Relaxed structures from a DFT study of La on Hf's site in a stack of monoclinic HfO2(010) between TiN(001) electrodes with 7.5 more O per nm²

They can include metastable forms and reference structures, such as a clean host or a free molecule. Learned potentials proposed many of the starting structures, and made any amorphous part.

A periodic cell (Hf56N60O128Ti60), relaxed in r2SCAN:
304
Lattice="10.59 0 0 3.6134 10.0883 0 0.1705 -0.6816 30.7804" pbc="T T T"
Ti 1.534 4.25 0.035
Ti 3.838 5.972 0.032
Ti 12.706 8.483 0.038
N 8.249 7.229 0.147
Ti 3.251 1.724 0.161
N 10.047 4.841 0.207
N 5.911 5.495 0.23
N 12.387 6.378 0.25
N 9.545 0.371 0.338
N 5.261 1.439 0.347
N 1.181 2.163 0.319
N 7.522 3.097 0.335
N 3.549 3.856 0.296
N 4.219 7.973 0.338
N 10.671 8.89 0.254
N 6.54 9.697 0.343
Ti 9.977 4.726 2.133
Ti 8.276 7.228 2.096
Ti 7.646 3.022 2.232
Ti 10.611 8.911 2.246
Ti 9.415 0.499 2.278
N 7.35 0.919 2.25
Ti 5.297 1.339 2.33
N 3.218 1.753 2.34
Ti 1.131 2.186 2.307
N 12.047 4.282 2.265
N 7.968 5.15 2.289
Ti 5.931 5.542 2.257
N 3.855 5.948 2.301
Ti 12.362 6.373 2.312
N 12.698 8.475 2.318
N 8.598 9.304 2.347
Ti 6.548 9.698 2.326
N 0.879 0.05 2.361
N 9.692 2.614 2.39
N 5.591 3.458 2.385
Ti 3.562 3.858 2.361
N 10.302 6.809 2.37
N 6.25 7.608 2.375
Ti 4.195 8.045 2.358
Ti 12.02 4.307 4.424
N 10.002 4.712 4.431
Ti 10.305 6.786 4.445
N 4.168 8.045 4.447
Ti 12.66 8.455 4.441
N 10.642 8.895 4.448
Ti 0.851 0.065 4.497
N 9.388 0.497 4.457
Ti 7.346 0.935 4.464
N 5.29 1.338 4.465
Ti 3.233 1.75 4.453
N 1.157 2.18 4.462
Ti 9.683 2.648 4.458
N 7.651 3.033 4.493
Ti 5.613 3.441 4.485
N 3.522 3.859 4.465
Ti 7.991 5.099 4.477
N 5.921 5.531 4.463
Ti 3.838 5.96 4.466
N 12.358 6.385 4.466
N 8.283 7.216 4.481
Ti 6.269 7.614 4.483
Ti 8.613 9.299 4.466
N 6.546 9.725 4.457
Ti 4.137 8.002 6.523
N 12.69 8.473 6.526
N 8.61 9.323 6.545
Ti 6.603 9.722 6.543
N 0.883 0.045 6.56
Ti 9.373 0.491 6.618
Ti 5.277 1.345 6.616
N 3.211 1.763 6.561
Ti 1.13 2.25 6.613
N 9.697 2.62 6.558
N 5.583 3.452 6.614
Ti 3.478 3.872 6.588
N 12.012 4.301 6.575
N 7.978 5.136 6.561
N 3.823 5.946 6.611
N 10.305 6.798 6.63
N 6.246 7.615 6.624
N 7.348 0.93 6.678
Ti 7.692 3.014 6.718
Ti 5.935 5.53 6.659
Ti 12.322 6.388 6.676
Ti 10.643 8.924 6.697
Ti 8.314 7.218 6.76
Ti 9.996 4.706 6.944
Ti 0.964 -0.139 8.534
N 9.448 0.281 8.59
N 5.178 1.412 8.582
N 1.211 2.106 8.609
N 3.46 3.908 8.604
N 5.799 5.567 8.611
N 4.179 8.007 8.63
N 10.646 8.916 8.637
N 6.557 9.688 8.61
N 7.557 3.027 8.724
N 12.374 6.519 8.668
N 8.277 7.415 8.717
N 9.992 4.875 8.817
Ti 3.841 5.976 8.843
Ti 5.512 3.424 8.874
Ti 6.26 7.617 8.941
Ti 7.412 0.911 9.082
Ti 3.2 1.742 9.191
Ti 10.232 6.903 9.312
Ti 12.707 8.417 9.309
Ti 12.147 4.022 9.525
Ti 8.494 9.572 9.454
Ti 8.117 4.66 9.772
Ti 10.294 1.678 9.94
O 0.843 0.382 10.488
O 6.349 0.404 10.519
O 3.7 0.721 10.736
O 8.624 1.152 10.743
O 2.701 2.963 10.674
O 5.484 3.315 10.663
O 3.892 5.893 10.82
O 11.308 7.828 10.801
O 6.042 7.947 10.82
O 10.867 3.089 10.913
O 9.318 6.153 10.934
O 11.969 5.272 10.995
O 6.871 5.548 10.973
O 13.636 8.408 11.023
O 8.574 8.58 11.103
O 8.543 3.697 11.215
Hf 5.151 4.803 11.956
Hf 4.826 9.099 11.954
Hf 10.261 9.17 12.049
Hf 10.294 4.732 12.059
Hf 12.89 6.784 12.098
Hf 7.621 7.026 12.154
Hf 3.128 1.89 12.341
Hf 8.342 2.06 12.522
O 1.535 0.767 12.972
O 6.832 0.828 13.106
O 4.513 3.25 13.268
O 11.423 5.862 13.342
O 6.144 5.952 13.293
O 3.522 5.666 13.421
O 3.728 8.2 13.439
O 11.693 8.345 13.403
O 6.379 8.413 13.4
O 1.932 3.177 13.515
O 9.81 3.27 13.496
O 8.787 5.714 13.488
O 9.057 8.261 13.5
O 9.479 0.784 13.635
O 7.136 3.303 13.589
O 4.174 0.781 13.713
Hf 11.121 1.91 14.428
Hf 5.743 1.957 14.477
Hf 4.985 6.983 14.549
Hf 10.279 6.972 14.565
Hf 3.118 4.179 14.872
Hf 7.643 9.23 14.908
Hf 12.935 9.223 14.882
Hf 8.423 4.21 14.966
O 0.46 0.187 15.558
O 5.729 0.227 15.624
O 4.786 5.277 15.655
O 10.063 5.301 15.723
O 1.697 2.808 16.002
O 4.338 2.813 15.96
O 6.99 2.822 16.04
O 9.652 2.807 16.023
O 3.538 7.85 16.04
O 6.201 7.878 15.974
O 11.502 7.885 15.975
O 8.842 7.854 16.066
O 8.387 0.235 16.343
O 2.159 5.305 16.27
O 7.44 5.332 16.316
O 3.078 0.229 16.364
Hf 5.777 4.219 17.072
Hf 11.083 4.19 17.072
Hf 4.966 9.259 17.07
Hf 10.271 9.267 17.075
Hf 3.087 1.943 17.488
Hf 8.389 1.944 17.501
Hf 7.563 7.001 17.525
Hf 12.854 6.977 17.504
O 1.366 0.891 18.17
O 6.68 0.882 18.199
O 5.853 5.928 18.219
O 11.162 5.912 18.218
O 4.515 3.326 18.515
O 9.812 3.329 18.544
O 1.874 3.334 18.619
O 7.165 3.342 18.631
O 3.696 8.375 18.555
O 6.344 8.386 18.61
O 8.996 8.386 18.566
O 11.647 8.37 18.612
O 3.21 5.912 18.94
O 8.503 5.919 18.95
O 4.013 0.89 18.974
O 9.313 0.878 18.976
Hf 5.737 1.949 19.654
Hf 11.029 1.941 19.655
Hf 4.91 6.995 19.658
Hf 10.212 6.989 19.655
Hf 3.141 4.207 20.089
Hf 8.435 4.206 20.095
Hf 12.908 9.249 20.094
Hf 7.616 9.257 20.091
O 0.432 0.216 20.766
O 5.718 0.231 20.779
O 4.845 5.285 20.802
O 10.142 5.282 20.803
O 1.709 2.817 21.132
O 7 2.821 21.142
O 6.182 7.86 21.123
O 11.476 7.857 21.133
O 4.356 2.821 21.179
O 9.651 2.81 21.179
O 3.537 7.869 21.226
O 8.833 7.872 21.207
O 2.198 5.278 21.527
O 7.485 5.284 21.529
O 3.066 0.219 21.562
O 8.362 0.218 21.562
Hf 5.791 4.216 22.236
Hf 11.083 4.201 22.227
Hf 4.964 9.249 22.257
Hf 10.256 9.254 22.256
Hf 3.087 1.935 22.664
Hf 8.376 1.931 22.676
Hf 7.567 7.008 22.671
Hf 12.86 6.991 22.683
O 1.362 0.874 23.378
O 6.655 0.872 23.401
O 5.91 5.885 23.474
O 11.21 5.867 23.452
O 4.511 3.34 23.686
O 9.801 3.336 23.673
O 6.359 8.39 23.734
O 9.002 8.387 23.741
O 1.851 3.308 23.763
O 7.137 3.309 23.768
O 3.707 8.387 23.782
O 11.648 8.371 23.764
O 8.599 5.909 24.019
O 4.009 0.902 24.145
O 9.288 0.877 24.145
O 3.289 5.914 24.055
Hf 10.991 1.947 24.829
Hf 4.938 7.018 24.849
Hf 10.235 6.989 24.82
Hf 5.698 1.957 24.857
Hf 3.072 4.218 25.17
Hf 8.345 4.254 25.169
Hf 7.565 9.287 25.302
Hf 12.879 9.256 25.322
O 5.584 0.306 26.113
O 10.858 0.321 26.051
O 9.546 2.938 26.222
O 6.17 7.984 26.217
O 1.63 2.79 26.335
O 6.9 2.871 26.332
O 4.308 2.996 26.279
O 4.506 5.54 26.288
O 9.828 5.483 26.263
O 8.849 7.929 26.297
O 11.522 7.863 26.262
O 12.471 5.243 26.395
O 7.199 5.337 26.396
O 3.57 7.963 26.455
O 8.165 0.273 26.694
O 2.903 0.371 26.658
Hf 10.272 9.105 27.34
Hf 5.018 9.274 27.354
Hf 10.981 4.149 27.52
Hf 5.702 4.398 27.584
Hf 8.302 2.069 27.672
Hf 2.791 6.468 27.723
Hf 8.281 6.508 27.734
Hf 3.158 2.114 27.791
O 10.013 2.619 28.614
O 11.641 5.701 28.636
O 4.906 2.81 28.718
O 6.578 5.913 28.705
O 9.925 7.483 28.743
O 9.217 5.04 28.843
O 0.585 0.273 28.934
O 1.905 3.289 28.908
O 7.24 3.403 28.907
O 4.014 5.352 28.891
O 7.641 8.131 28.892
O 12.959 7.928 29.039
O 5.216 8.154 29.043
O 6.28 -0.168 29.115
O 3.252 0.743 29.191
O 8.486 0.8 29.242
Ti 10.219 1.374 30.018
Ti 10.55 6.116 30.131
Ti 6.389 7.046 30.248
Ti 8.844 8.599 30.209
Ti 8.173 4.349 30.412
Ti 5.726 2.836 30.469
Ti 4.777 9.253 30.555
Ti 7.426 0.307 30.7
